Relaxed structures from a DFT study of these cases:
- a single Co adatom on Si(111), with one H on each top Si atom
- a 2-atom Co cluster on Si(111), with one H on each top Si atom
- a 3-atom Co cluster on Si(111), with one H on each top Si atom

They can include metastable forms and reference structures, such as a clean host or a free molecule. Learned potentials proposed many of the starting structures, and made any amorphous part.

A clean slab (H18Si54), relaxed in r2SCAN+rVV10 with the first 27 atoms held:
72
Lattice="11.531 0 0 -5.7655 9.9861 0 0 0 28.5" pbc="T T F"
H 1.922 1.11 2
H 5.765 1.11 2
H 9.609 1.11 2
H 0 4.438 2
H 3.844 4.438 2
H 7.687 4.438 2
H -1.922 7.767 2
H 1.922 7.767 2
H 5.766 7.767 2
Si 1.922 1.11 3.496
Si 5.765 1.11 3.496
Si 9.609 1.11 3.496
Si 0 4.438 3.496
Si 3.844 4.438 3.496
Si 7.687 4.438 3.496
Si -1.922 7.767 3.496
Si 1.922 7.767 3.496
Si 5.766 7.767 3.496
Si 0 0 4.28
Si 3.844 0 4.28
Si 7.687 0 4.28
Si -1.922 3.329 4.28
Si 1.922 3.329 4.28
Si 5.766 3.329 4.28
Si -3.844 6.657 4.28
Si 0 6.657 4.28
Si 3.844 6.657 4.28
Si 0 0 6.628
Si 3.844 0 6.628
Si 7.687 0 6.628
Si -1.922 3.329 6.628
Si 1.922 3.329 6.628
Si 5.766 3.329 6.628
Si -3.844 6.657 6.628
Si 0 6.657 6.628
Si 3.844 6.657 6.628
Si 0 2.219 7.413
Si 3.844 2.219 7.413
Si 7.687 2.219 7.413
Si -1.922 5.548 7.413
Si 1.922 5.548 7.413
Si 5.766 5.548 7.413
Si -3.844 8.877 7.413
Si 0 8.877 7.413
Si 3.844 8.877 7.413
Si 0 2.219 9.764
Si 3.844 2.219 9.764
Si 7.687 2.219 9.764
Si -1.922 5.548 9.764
Si 1.922 5.548 9.764
Si 5.766 5.548 9.764
Si -3.844 8.877 9.764
Si 0 8.877 9.764
Si 3.844 8.877 9.764
Si 1.922 1.11 10.524
Si 5.765 1.11 10.524
Si 9.609 1.11 10.524
Si 0 4.438 10.524
Si 3.844 4.438 10.524
Si 7.687 4.438 10.524
Si -1.922 7.767 10.524
Si 1.922 7.767 10.524
Si 5.766 7.767 10.524
H 1.922 1.11 12.02
H 5.765 1.11 12.02
H 9.609 1.11 12.02
H 0 4.438 12.02
H 3.844 4.438 12.02
H 7.687 4.438 12.02
H -1.922 7.767 12.02
H 1.922 7.767 12.02
H 5.766 7.767 12.02

A slab (CoH18Si54, net moment 1 μB), relaxed in r2SCAN+rVV10 with the first 27 atoms held:
73
Lattice="11.531 0 0 -5.7655 9.9861 0 0 0 28.5" pbc="T T F"
H 1.922 1.11 2
H 5.766 1.11 2
H 9.609 1.11 2
H 0 4.438 2
H 3.844 4.438 2
H 7.687 4.438 2
H -1.922 7.767 2
H 1.922 7.767 2
H 5.766 7.767 2
Si 1.922 1.11 3.496
Si 5.766 1.11 3.496
Si 9.609 1.11 3.496
Si 0 4.438 3.496
Si 3.844 4.438 3.496
Si 7.687 4.438 3.496
Si -1.922 7.767 3.496
Si 1.922 7.767 3.496
Si 5.766 7.767 3.496
Si 0 0 4.28
Si 3.844 0 4.28
Si 7.687 0 4.28
Si -1.922 3.329 4.28
Si 1.922 3.329 4.28
Si 5.766 3.329 4.28
Si -3.844 6.657 4.28
Si 0 6.657 4.28
Si 3.844 6.657 4.28
Si 0.002 0.004 6.631
Si 3.84 0.002 6.636
Si 7.678 0.001 6.633
Si 1.92 3.325 6.631
Si 5.76 3.323 6.632
Si -3.841 6.665 6.632
Si -0.006 6.665 6.633
Si 3.842 6.659 6.621
Si 9.603 3.332 6.654
Si 0.002 2.218 7.442
Si 3.836 2.219 7.438
Si 7.671 2.215 7.447
Si 5.764 5.549 7.396
Si -1.926 5.564 7.447
Si 1.916 5.55 7.4
Si -3.847 8.883 7.437
Si -0.01 8.882 7.439
Si 3.839 8.88 7.4
Si 1.931 5.559 9.741
Si 5.751 5.556 9.736
Si 3.839 8.863 9.74
Si 0.034 2.199 9.806
Si 3.828 2.226 9.798
Si 7.629 2.186 9.812
Si -1.922 5.615 9.812
Si -3.857 8.887 9.798
Si -0.01 8.882 9.799
Co 9.598 3.337 10.188
Si 3.839 4.454 10.531
Si 1.92 7.768 10.529
Si 5.749 7.763 10.531
Si 9.586 1.037 10.59
Si 1.922 1.11 10.597
Si 5.726 1.106 10.593
Si 0.051 4.495 10.59
Si 7.615 4.48 10.595
Si -1.938 7.803 10.593
H 3.838 4.489 12.027
H 5.719 7.747 12.026
H 1.948 7.752 12.025
H 9.591 0.929 12.085
H 1.922 1.11 12.092
H 5.722 1.105 12.088
H 0.148 4.545 12.086
H 7.515 4.537 12.089
H -1.94 7.807 12.088

A slab (CoH18Si54, net moment 1 μB), relaxed in r2SCAN+rVV10 with the first 27 atoms held:
73
Lattice="11.531 0 0 -5.7655 9.9861 0 0 0 28.5" pbc="T T F"
H 1.922 1.11 2
H 5.766 1.11 2
H 9.609 1.11 2
H 0 4.438 2
H 3.844 4.438 2
H 7.687 4.438 2
H -1.922 7.767 2
H 1.922 7.767 2
H 5.766 7.767 2
Si 1.922 1.11 3.496
Si 5.766 1.11 3.496
Si 9.609 1.11 3.496
Si 0 4.438 3.496
Si 3.844 4.438 3.496
Si 7.687 4.438 3.496
Si -1.922 7.767 3.496
Si 1.922 7.767 3.496
Si 5.766 7.767 3.496
Si 0 0 4.28
Si 3.844 0 4.28
Si 7.687 0 4.28
Si -1.922 3.329 4.28
Si 1.922 3.329 4.28
Si 5.766 3.329 4.28
Si -3.844 6.657 4.28
Si 0 6.657 4.28
Si 3.844 6.657 4.28
Si 3.843 0.001 6.629
Si 1.923 3.34 6.629
Si 5.767 3.333 6.626
Si 9.608 3.329 6.617
Si 0.001 6.656 6.63
Si 3.842 6.658 6.63
Si 7.684 6.653 6.626
Si 1.923 9.985 6.63
Si 5.757 9.979 6.629
Si 0.012 2.212 7.402
Si 3.845 2.22 7.413
Si 7.684 2.218 7.407
Si 5.764 5.548 7.41
Si -1.923 5.551 7.408
Si 1.921 5.553 7.419
Si -3.844 8.874 7.413
Si -0.001 8.877 7.412
Si 3.839 8.875 7.418
Co -1.875 3.308 9.034
Si 7.658 2.197 9.75
Si 0.066 2.181 9.752
Si 3.856 2.223 9.765
Si 1.912 5.543 9.768
Si 5.769 5.546 9.76
Si -1.917 5.588 9.752
Si -3.84 8.866 9.765
Si 0.012 8.871 9.762
Si 3.843 8.888 9.768
Si 1.958 1.09 10.539
Si 5.762 1.098 10.537
Si 9.626 1.134 10.488
Si -0.013 4.412 10.489
Si 3.843 4.44 10.525
Si 7.699 4.433 10.504
Si -1.913 7.779 10.538
Si 1.929 7.763 10.528
Si 5.764 7.767 10.525
H 1.926 1.108 12.034
H 5.777 1.105 12.033
H 9.64 1.225 11.98
H -0.084 4.354 11.98
H 3.849 4.442 12.021
H 7.783 4.383 11.995
H -1.912 7.763 12.034
H 1.923 7.766 12.024
H 5.765 7.761 12.021

A clean slab (H18Si54), relaxed in PBEsol with the first 27 atoms held:
72
Lattice="11.531 0 0 -5.7655 9.9861 0 0 0 28.5" pbc="T T F"
H 1.922 1.11 2
H 5.765 1.11 2
H 9.609 1.11 2
H 0 4.438 2
H 3.844 4.438 2
H 7.687 4.438 2
H -1.922 7.767 2
H 1.922 7.767 2
H 5.766 7.767 2
Si 1.922 1.11 3.496
Si 5.765 1.11 3.496
Si 9.609 1.11 3.496
Si 0 4.438 3.496
Si 3.844 4.438 3.496
Si 7.687 4.438 3.496
Si -1.922 7.767 3.496
Si 1.922 7.767 3.496
Si 5.766 7.767 3.496
Si 0 0 4.28
Si 3.844 0 4.28
Si 7.687 0 4.28
Si -1.922 3.329 4.28
Si 1.922 3.329 4.28
Si 5.766 3.329 4.28
Si -3.844 6.657 4.28
Si 0 6.657 4.28
Si 3.844 6.657 4.28
Si 0 0 6.625
Si 3.844 0 6.625
Si 7.687 0 6.625
Si -1.922 3.329 6.625
Si 1.922 3.329 6.625
Si 5.766 3.329 6.625
Si -3.844 6.657 6.625
Si 0 6.657 6.625
Si 3.844 6.657 6.625
Si 0 2.219 7.407
Si 3.844 2.219 7.407
Si 7.687 2.219 7.407
Si -1.922 5.548 7.407
Si 1.922 5.548 7.407
Si 5.766 5.548 7.407
Si -3.844 8.877 7.407
Si 0 8.877 7.407
Si 3.844 8.877 7.407
Si 0 2.219 9.755
Si 3.844 2.219 9.755
Si 7.687 2.219 9.755
Si -1.922 5.548 9.755
Si 1.922 5.548 9.755
Si 5.766 5.548 9.755
Si -3.844 8.877 9.755
Si 0 8.877 9.755
Si 3.844 8.877 9.755
Si 1.922 1.11 10.512
Si 5.765 1.11 10.512
Si 9.609 1.11 10.512
Si 0 4.438 10.512
Si 3.844 4.438 10.512
Si 7.687 4.438 10.512
Si -1.922 7.767 10.512
Si 1.922 7.767 10.512
Si 5.766 7.767 10.512
H 1.922 1.11 12.019
H 5.765 1.11 12.019
H 9.609 1.11 12.019
H 0 4.438 12.019
H 3.844 4.438 12.019
H 7.687 4.438 12.019
H -1.922 7.767 12.019
H 1.922 7.767 12.019
H 5.766 7.767 12.019

A slab (CoH18Si54, net moment 1 μB), relaxed in PBEsol with the first 27 atoms held:
73
Lattice="11.531 0 0 -5.7655 9.9861 0 0 0 28.5" pbc="T T F"
H 1.922 1.11 2
H 5.766 1.11 2
H 9.609 1.11 2
H 0 4.438 2
H 3.844 4.438 2
H 7.687 4.438 2
H -1.922 7.767 2
H 1.922 7.767 2
H 5.766 7.767 2
Si 1.922 1.11 3.496
Si 5.766 1.11 3.496
Si 9.609 1.11 3.496
Si 0 4.438 3.496
Si 3.844 4.438 3.496
Si 7.687 4.438 3.496
Si -1.922 7.767 3.496
Si 1.922 7.767 3.496
Si 5.766 7.767 3.496
Si 0 0 4.28
Si 3.844 0 4.28
Si 7.687 0 4.28
Si -1.922 3.329 4.28
Si 1.922 3.329 4.28
Si 5.766 3.329 4.28
Si -3.844 6.657 4.28
Si 0 6.657 4.28
Si 3.844 6.657 4.28
Si 3.844 0 6.625
Si -1.921 3.328 6.611
Si 1.922 3.337 6.625
Si 5.768 3.336 6.625
Si 0.005 6.652 6.625
Si 3.844 6.657 6.627
Si 7.683 6.652 6.625
Si 1.929 9.985 6.625
Si 5.759 9.983 6.625
Si 0.004 2.217 7.399
Si 3.845 2.22 7.405
Si 7.686 2.218 7.402
Si -1.922 5.55 7.402
Si 1.924 5.55 7.411
Si 5.763 5.549 7.41
Si -3.844 8.876 7.405
Si 0.001 8.876 7.404
Si 3.843 8.873 7.411
Co 9.607 3.329 9.001
Si 0.048 2.191 9.733
Si 7.638 2.191 9.736
Si -1.922 5.604 9.736
Si 3.844 2.227 9.753
Si 1.91 5.541 9.757
Si 5.778 5.54 9.757
Si -3.85 8.873 9.753
Si 0.007 8.873 9.752
Si 3.844 8.89 9.757
Si 1.94 1.099 10.524
Si 5.747 1.098 10.525
Si 9.61 1.147 10.467
Si -0.031 4.419 10.468
Si 3.844 4.442 10.514
Si 7.72 4.419 10.467
Si -1.921 7.789 10.525
Si 1.925 7.765 10.514
Si 5.762 7.765 10.514
H 1.914 1.114 12.031
H 5.769 1.111 12.031
H 9.613 1.254 11.97
H -0.123 4.363 11.97
H 3.844 4.439 12.021
H 7.814 4.365 11.969
H -1.921 7.763 12.031
H 1.922 7.767 12.021
H 5.765 7.766 12.021

A clean slab (H18Si54), relaxed in rev-vdW-DF2 with the first 27 atoms held:
72
Lattice="11.531 0 0 -5.7655 9.9861 0 0 0 28.5" pbc="T T F"
H 1.922 1.11 2
H 5.765 1.11 2
H 9.609 1.11 2
H 0 4.438 2
H 3.844 4.438 2
H 7.687 4.438 2
H -1.922 7.767 2
H 1.922 7.767 2
H 5.766 7.767 2
Si 1.922 1.11 3.496
Si 5.765 1.11 3.496
Si 9.609 1.11 3.496
Si 0 4.438 3.496
Si 3.844 4.438 3.496
Si 7.687 4.438 3.496
Si -1.922 7.767 3.496
Si 1.922 7.767 3.496
Si 5.766 7.767 3.496
Si 0 0 4.28
Si 3.844 0 4.28
Si 7.687 0 4.28
Si -1.922 3.329 4.28
Si 1.922 3.329 4.28
Si 5.766 3.329 4.28
Si -3.844 6.657 4.28
Si 0 6.657 4.28
Si 3.844 6.657 4.28
Si 0 0 6.636
Si 3.844 0 6.636
Si 7.687 0 6.636
Si -1.922 3.329 6.636
Si 1.922 3.329 6.636
Si 5.766 3.329 6.636
Si -3.844 6.657 6.636
Si 0 6.657 6.636
Si 3.844 6.657 6.636
Si 0 2.219 7.43
Si 3.844 2.219 7.43
Si 7.687 2.219 7.43
Si -1.922 5.548 7.43
Si 1.922 5.548 7.43
Si 5.766 5.548 7.43
Si -3.844 8.877 7.43
Si 0 8.877 7.43
Si 3.844 8.877 7.43
Si 0 2.219 9.788
Si 3.844 2.219 9.788
Si 7.687 2.219 9.788
Si -1.922 5.548 9.788
Si 1.922 5.548 9.788
Si 5.766 5.548 9.788
Si -3.844 8.877 9.788
Si 0 8.877 9.788
Si 3.844 8.877 9.788
Si 1.922 1.11 10.556
Si 5.765 1.11 10.556
Si 9.609 1.11 10.556
Si 0 4.438 10.556
Si 3.844 4.438 10.556
Si 7.687 4.438 10.556
Si -1.922 7.767 10.556
Si 1.922 7.767 10.556
Si 5.766 7.767 10.556
H 1.922 1.11 12.062
H 5.765 1.11 12.062
H 9.609 1.11 12.062
H 0 4.438 12.062
H 3.844 4.438 12.062
H 7.687 4.438 12.062
H -1.922 7.767 12.062
H 1.922 7.767 12.062
H 5.766 7.767 12.062

A slab (CoH18Si54, net moment 1 μB), relaxed in rev-vdW-DF2 with the first 27 atoms held:
73
Lattice="11.531 0 0 -5.7655 9.9861 0 0 0 28.5" pbc="T T F"
H 1.922 1.11 2
H 5.766 1.11 2
H 9.609 1.11 2
H 0 4.438 2
H 3.844 4.438 2
H 7.687 4.438 2
H -1.922 7.767 2
H 1.922 7.767 2
H 5.766 7.767 2
Si 1.922 1.11 3.496
Si 5.766 1.11 3.496
Si 9.609 1.11 3.496
Si 0 4.438 3.496
Si 3.844 4.438 3.496
Si 7.687 4.438 3.496
Si -1.922 7.767 3.496
Si 1.922 7.767 3.496
Si 5.766 7.767 3.496
Si 0 0 4.28
Si 3.844 0 4.28
Si 7.687 0 4.28
Si -1.922 3.329 4.28
Si 1.922 3.329 4.28
Si 5.766 3.329 4.28
Si -3.844 6.657 4.28
Si 0 6.657 4.28
Si 3.844 6.657 4.28
Si 3.844 0 6.637
Si -1.922 3.329 6.622
Si 1.921 3.336 6.637
Si 5.767 3.335 6.637
Si 0.005 6.653 6.637
Si 3.844 6.657 6.639
Si 7.682 6.653 6.637
Si 1.928 9.984 6.637
Si 5.759 9.983 6.637
Si 0.005 2.216 7.425
Si 3.844 2.22 7.428
Si 7.683 2.216 7.425
Si 1.924 5.549 7.434
Si 5.764 5.549 7.434
Si -1.922 5.553 7.425
Si -3.844 8.876 7.428
Si 0 8.876 7.427
Si 3.843 8.874 7.434
Co -1.919 3.326 9.021
Si 0.05 2.19 9.774
Si 3.845 2.226 9.786
Si 7.642 2.192 9.774
Si 1.913 5.542 9.791
Si 5.775 5.542 9.791
Si -1.921 5.6 9.774
Si -3.849 8.872 9.786
Si 0.006 8.873 9.785
Si 3.844 8.887 9.791
Si 9.611 1.138 10.523
Si -0.024 4.422 10.523
Si 7.713 4.424 10.522
Si 1.944 1.097 10.57
Si 5.748 1.098 10.569
Si 3.844 4.441 10.56
Si -1.92 7.788 10.569
Si 1.925 7.765 10.559
Si 5.763 7.765 10.559
H 9.613 1.24 12.024
H -0.111 4.37 12.025
H 7.802 4.372 12.024
H 1.92 1.11 12.075
H 5.768 1.109 12.074
H 3.844 4.438 12.066
H -1.92 7.765 12.074
H 1.921 7.768 12.065
H 5.766 7.767 12.065

A slab (Co2H18Si54, net moment 2 μB), relaxed in r2SCAN+rVV10 with the first 27 atoms held:
74
Lattice="11.531 0 0 -5.7655 9.9861 0 0 0 28.5" pbc="T T F"
H 1.922 1.11 2
H 5.766 1.11 2
H 9.609 1.11 2
H 0 4.438 2
H 3.844 4.438 2
H 7.687 4.438 2
H -1.922 7.767 2
H 1.922 7.767 2
H 5.766 7.767 2
Si 1.922 1.11 3.496
Si 5.766 1.11 3.496
Si 9.609 1.11 3.496
Si 0 4.438 3.496
Si 3.844 4.438 3.496
Si 7.687 4.438 3.496
Si -1.922 7.767 3.496
Si 1.922 7.767 3.496
Si 5.766 7.767 3.496
Si 0 0 4.28
Si 3.844 0 4.28
Si 7.687 0 4.28
Si -1.922 3.329 4.28
Si 1.922 3.329 4.28
Si 5.766 3.329 4.28
Si -3.844 6.657 4.28
Si 0 6.657 4.28
Si 3.844 6.657 4.28
Si 3.829 0.009 6.644
Si 11.521 0.003 6.648
Si 1.915 3.312 6.645
Si -1.89 3.352 6.61
Si 5.711 3.359 6.62
Si 0 6.669 6.639
Si 3.854 6.666 6.647
Si 7.667 6.664 6.645
Si 1.916 9.957 6.615
Si 7.676 2.238 7.176
Si 1.926 5.542 7.4
Si -1.937 5.564 7.422
Si -0.012 2.214 7.475
Si 3.829 2.216 7.482
Si 5.76 5.555 7.497
Si -3.857 8.883 7.451
Si -0.019 8.894 7.451
Si 3.837 8.884 7.47
Si 7.667 2.189 9.436
Si 1.949 5.52 9.738
Si -1.912 5.562 9.779
Si -3.864 8.884 9.813
Si -0.006 8.875 9.823
Si 3.826 8.866 9.85
Si -0.012 2.218 9.858
Si 3.891 2.223 9.857
Si 5.72 5.507 9.89
Si 9.478 1.165 10.449
Si 0.012 4.462 10.549
Si 1.945 1.118 10.612
Si 7.813 4.28 10.562
Si 1.901 7.722 10.559
Si -1.944 7.774 10.579
Si 5.763 7.75 10.622
Si 5.984 1.081 10.658
Co 5.75 3.338 10.665
Si 3.752 4.451 10.79
Co 7.579 2.344 11.834
H 9.042 1.373 11.973
H 8.384 3.824 12.033
H 0.015 4.517 12.044
H 1.921 1.083 12.107
H 1.886 7.685 12.055
H -1.951 7.751 12.075
H 5.772 7.804 12.118
H 6.125 3.073 12.228
H 3.383 4.634 12.229

A slab (Co2H18Si54, net moment 2 μB), relaxed in r2SCAN+rVV10 with the first 27 atoms held:
74
Lattice="11.531 0 0 -5.7655 9.9861 0 0 0 28.5" pbc="T T F"
H 1.922 1.11 2
H 5.766 1.11 2
H 9.609 1.11 2
H 0 4.438 2
H 3.844 4.438 2
H 7.687 4.438 2
H -1.922 7.767 2
H 1.922 7.767 2
H 5.766 7.767 2
Si 1.922 1.11 3.496
Si 5.766 1.11 3.496
Si 9.609 1.11 3.496
Si 0 4.438 3.496
Si 3.844 4.438 3.496
Si 7.687 4.438 3.496
Si -1.922 7.767 3.496
Si 1.922 7.767 3.496
Si 5.766 7.767 3.496
Si 0 0 4.28
Si 3.844 0 4.28
Si 7.687 0 4.28
Si -1.922 3.329 4.28
Si 1.922 3.329 4.28
Si 5.766 3.329 4.28
Si -3.844 6.657 4.28
Si 0 6.657 4.28
Si 3.844 6.657 4.28
Si -0.001 0.011 6.636
Si 7.694 0.013 6.63
Si 1.912 3.325 6.636
Si 5.777 3.337 6.627
Si -0.008 6.645 6.63
Si 7.686 6.644 6.627
Si 3.833 6.664 6.635
Si -1.904 9.976 6.625
Si -1.911 3.323 6.653
Si 3.852 2.217 7.371
Si 7.683 2.227 7.448
Si -1.93 5.548 7.448
Si 1.912 5.548 7.429
Si 5.752 5.556 7.425
Si -3.838 8.87 7.371
Si 0.017 8.866 7.402
Si 3.839 8.885 7.429
Si 0.008 2.215 7.489
Si 3.778 2.317 9.691
Si -3.961 8.885 9.69
Si -0.013 8.884 9.746
Si 7.654 2.246 9.815
Si -1.962 5.563 9.815
Si 1.871 5.58 9.784
Si 5.729 5.569 9.78
Si 3.79 8.904 9.784
Si -0.003 2.221 9.877
Si 5.699 1.123 10.47
Si 3.794 4.489 10.525
Si -1.967 7.818 10.47
Si 1.88 7.791 10.549
Si 5.697 7.786 10.525
Si 1.952 1.092 10.551
Si 9.57 1.127 10.586
Si -0.035 4.463 10.586
Si 7.638 4.467 10.572
Co 3.924 1.218 11.767
Co -2.939 9.304 11.767
H 3.804 4.413 12.022
H 1.863 7.801 12.045
H 5.769 7.815 12.022
H 9.539 1.092 12.081
H 5.551 1.219 12.105
H -0.02 4.508 12.08
H 7.63 4.472 12.067
H -2.126 7.896 12.106
H 3.358 0.278 13.004

A slab (Co2H18Si54, net moment 2 μB), relaxed in r2SCAN+rVV10 with the first 27 atoms held:
74
Lattice="11.531 0 0 -5.7655 9.9861 0 0 0 28.5" pbc="T T F"
H 1.922 1.11 2
H 5.766 1.11 2
H 9.609 1.11 2
H 0 4.438 2
H 3.844 4.438 2
H 7.687 4.438 2
H -1.922 7.767 2
H 1.922 7.767 2
H 5.766 7.767 2
Si 1.922 1.11 3.496
Si 5.766 1.11 3.496
Si 9.609 1.11 3.496
Si 0 4.438 3.496
Si 3.844 4.438 3.496
Si 7.687 4.438 3.496
Si -1.922 7.767 3.496
Si 1.922 7.767 3.496
Si 5.766 7.767 3.496
Si 0 0 4.28
Si 3.844 0 4.28
Si 7.687 0 4.28
Si -1.922 3.329 4.28
Si 1.922 3.329 4.28
Si 5.766 3.329 4.28
Si -3.844 6.657 4.28
Si 0 6.657 4.28
Si 3.844 6.657 4.28
Si 5.766 3.312 6.64
Si 1.966 3.359 6.604
Si 9.566 3.359 6.604
Si -3.838 6.673 6.64
Si 0 6.656 6.638
Si 3.838 6.674 6.64
Si -1.926 9.975 6.639
Si 1.926 9.975 6.639
Si 5.766 9.961 6.621
Si 0 2.254 7.163
Si 3.838 2.202 7.438
Si 7.693 2.202 7.437
Si 5.766 5.547 7.383
Si -1.921 5.557 7.444
Si 1.922 5.557 7.443
Si 0 8.873 7.434
Si -3.842 8.887 7.475
Si 3.843 8.887 7.475
Si -0.001 2.091 9.397
Si 5.766 5.51 9.716
Si 3.828 2.194 9.801
Si 7.703 2.195 9.8
Si -1.917 5.526 9.813
Si 1.919 5.525 9.813
Si 0.001 8.859 9.791
Si -3.866 8.856 9.857
Si 3.866 8.857 9.857
Si 0.001 4.313 10.462
Si 3.856 4.421 10.534
Si 7.677 4.421 10.533
Si 5.766 1.089 10.556
Si 1.84 1.269 10.607
Si 9.691 1.27 10.607
Si -1.921 7.762 10.59
Si 1.922 7.76 10.591
Co 5.766 9.962 10.558
Si 5.766 7.638 10.664
Co 0 2.36 11.581
H 1.556 2.065 12.033
H 9.974 2.069 12.031
H 3.9 4.44 12.028
H 7.632 4.44 12.028
H 5.766 1.089 12.051
H 0.004 3.957 12.065
H 5.763 7.414 12.146
H -1.875 7.747 12.085
H 1.877 7.745 12.085

A slab (Co2H18Si54, net moment 2 μB), relaxed in r2SCAN+rVV10 with the first 27 atoms held:
74
Lattice="11.531 0 0 -5.7655 9.9861 0 0 0 28.5" pbc="T T F"
H 1.922 1.11 2
H 5.766 1.11 2
H 9.609 1.11 2
H 0 4.438 2
H 3.844 4.438 2
H 7.687 4.438 2
H -1.922 7.767 2
H 1.922 7.767 2
H 5.766 7.767 2
Si 1.922 1.11 3.496
Si 5.766 1.11 3.496
Si 9.609 1.11 3.496
Si 0 4.438 3.496
Si 3.844 4.438 3.496
Si 7.687 4.438 3.496
Si -1.922 7.767 3.496
Si 1.922 7.767 3.496
Si 5.766 7.767 3.496
Si 0 0 4.28
Si 3.844 0 4.28
Si 7.687 0 4.28
Si -1.922 3.329 4.28
Si 1.922 3.329 4.28
Si 5.766 3.329 4.28
Si -3.844 6.657 4.28
Si 0 6.657 4.28
Si 3.844 6.657 4.28
Si 0.058 0.032 6.603
Si 3.857 -0.001 6.643
Si 7.647 0.022 6.605
Si 1.915 3.333 6.649
Si 9.608 3.317 6.644
Si 3.847 6.632 6.604
Si -3.839 6.653 6.635
Si -0.006 6.659 6.634
Si 5.772 3.334 6.652
Si 3.859 8.902 7.141
Si 3.843 2.224 7.439
Si -1.921 5.536 7.431
Si 1.919 5.562 7.417
Si 5.766 5.561 7.439
Si -3.828 8.868 7.427
Si -0.005 2.22 7.469
Si 7.691 2.215 7.465
Si 0.005 8.865 7.457
Si 3.78 8.877 9.374
Si 3.837 2.132 9.811
Si -0.025 2.176 9.849
Si 7.696 2.164 9.842
Si -1.926 5.514 9.788
Si 1.907 5.591 9.764
Si 5.771 5.559 9.802
Si -3.856 8.838 9.783
Si 0.013 8.828 9.828
Si 3.818 4.375 10.433
Si 5.638 7.864 10.425
Si 9.598 0.938 10.507
Si 2.044 7.858 10.513
Si 1.901 1.058 10.574
Si 5.769 1.059 10.586
Si 0.013 4.425 10.564
Si 7.681 4.406 10.572
Si -1.933 7.729 10.558
Co 3.8 6.433 11.358
Co 3.97 8.764 11.561
H 5.489 8.761 11.94
H 9.517 0.411 12.043
H 3.783 4.758 11.995
H 1.935 1.043 12.068
H 5.747 1.074 12.081
H 7.692 4.439 12.067
H 0.015 4.467 12.058
H -1.953 7.722 12.053
H 3.705 7.627 12.625

A slab (Co2H18Si54, net moment 0.5 μB), relaxed in PBEsol with the first 27 atoms held:
74
Lattice="11.531 0 0 -5.7655 9.9861 0 0 0 28.5" pbc="T T F"
H 1.922 1.11 2
H 5.766 1.11 2
H 9.609 1.11 2
H 0 4.438 2
H 3.844 4.438 2
H 7.687 4.438 2
H -1.922 7.767 2
H 1.922 7.767 2
H 5.766 7.767 2
Si 1.922 1.11 3.496
Si 5.766 1.11 3.496
Si 9.609 1.11 3.496
Si 0 4.438 3.496
Si 3.844 4.438 3.496
Si 7.687 4.438 3.496
Si -1.922 7.767 3.496
Si 1.922 7.767 3.496
Si 5.766 7.767 3.496
Si 0 0 4.28
Si 3.844 0 4.28
Si 7.687 0 4.28
Si -1.922 3.329 4.28
Si 1.922 3.329 4.28
Si 5.766 3.329 4.28
Si -3.844 6.657 4.28
Si 0 6.657 4.28
Si 3.844 6.657 4.28
Si 1.962 3.367 6.61
Si 9.57 3.367 6.61
Si -3.834 6.664 6.628
Si 0 6.665 6.636
Si 3.834 6.663 6.628
Si 5.766 9.942 6.606
Si -1.926 9.982 6.635
Si 1.926 9.982 6.635
Si 5.766 3.312 6.651
Si 0 2.229 7.148
Si -1.917 5.568 7.45
Si 1.917 5.568 7.45
Si 5.766 5.556 7.385
Si -3.844 8.877 7.447
Si 0 8.884 7.43
Si 3.844 8.877 7.447
Si 3.827 2.206 7.45
Si 7.705 2.206 7.451
Si 0 2.127 9.388
Si 5.766 5.569 9.718
Si 3.795 2.217 9.817
Si 7.736 2.217 9.817
Si -1.912 5.569 9.812
Si 1.912 5.569 9.812
Si -3.891 8.893 9.81
Si 0 8.9 9.783
Si 3.891 8.893 9.81
Si 0 4.317 10.418
Co 0 0.025 10.469
Si 3.848 4.467 10.53
Si 7.683 4.467 10.53
Si 5.766 1.127 10.554
Si -1.939 7.823 10.572
Si 1.94 7.823 10.572
Si 1.813 1.313 10.742
Si 9.718 1.313 10.743
Si 5.766 7.714 10.702
Co 0 2.426 11.556
H 3.896 4.484 12.036
H 7.635 4.484 12.036
H 5.765 1.104 12.061
H 0.001 3.912 12.095
H -1.906 7.814 12.079
H 1.907 7.815 12.079
H 1.473 2.135 12.177
H 10.059 2.136 12.177
H 5.766 7.407 12.178

A slab (Co2H18Si54, net moment 0.5 μB), relaxed in rev-vdW-DF2 with the first 27 atoms held:
74
Lattice="11.531 0 0 -5.7655 9.9861 0 0 0 28.5" pbc="T T F"
H 1.922 1.11 2
H 5.766 1.11 2
H 9.609 1.11 2
H 0 4.438 2
H 3.844 4.438 2
H 7.687 4.438 2
H -1.922 7.767 2
H 1.922 7.767 2
H 5.766 7.767 2
Si 1.922 1.11 3.496
Si 5.766 1.11 3.496
Si 9.609 1.11 3.496
Si 0 4.438 3.496
Si 3.844 4.438 3.496
Si 7.687 4.438 3.496
Si -1.922 7.767 3.496
Si 1.922 7.767 3.496
Si 5.766 7.767 3.496
Si 0 0 4.28
Si 3.844 0 4.28
Si 7.687 0 4.28
Si -1.922 3.329 4.28
Si 1.922 3.329 4.28
Si 5.766 3.329 4.28
Si -3.844 6.657 4.28
Si 0 6.657 4.28
Si 3.844 6.657 4.28
Si 1.954 3.36 6.621
Si 9.577 3.36 6.621
Si -3.834 6.661 6.638
Si 0 6.665 6.648
Si 3.834 6.661 6.638
Si 5.766 9.942 6.617
Si -1.928 9.982 6.648
Si 1.928 9.982 6.648
Si 5.766 3.307 6.663
Si 0 2.221 7.204
Si 5.766 5.553 7.402
Si 3.824 2.206 7.473
Si 7.707 2.206 7.473
Si -1.917 5.564 7.468
Si 1.917 5.564 7.468
Si -3.846 8.874 7.469
Si 0 8.886 7.451
Si 3.846 8.874 7.469
Si 0.001 2.172 9.457
Si 5.766 5.56 9.744
Si -1.918 5.579 9.841
Si 1.918 5.579 9.841
Si -3.897 8.888 9.842
Si 0 8.907 9.815
Si 3.897 8.889 9.842
Si 3.796 2.222 9.851
Si 7.736 2.222 9.852
Co 0 0.036 10.539
Si 0 4.35 10.47
Si 5.766 1.133 10.598
Si 3.848 4.471 10.574
Si 7.683 4.471 10.574
Si -1.94 7.832 10.614
Si 1.94 7.832 10.614
Si 5.765 7.702 10.74
Si 1.819 1.326 10.801
Si 9.712 1.327 10.801
Co 0 2.452 11.645
H 5.766 1.109 12.105
H 0 3.976 12.141
H 3.899 4.492 12.079
H 7.632 4.492 12.079
H -1.91 7.82 12.12
H 1.91 7.819 12.12
H 1.512 2.139 12.229
H 10.02 2.14 12.229
H 5.765 7.395 12.215
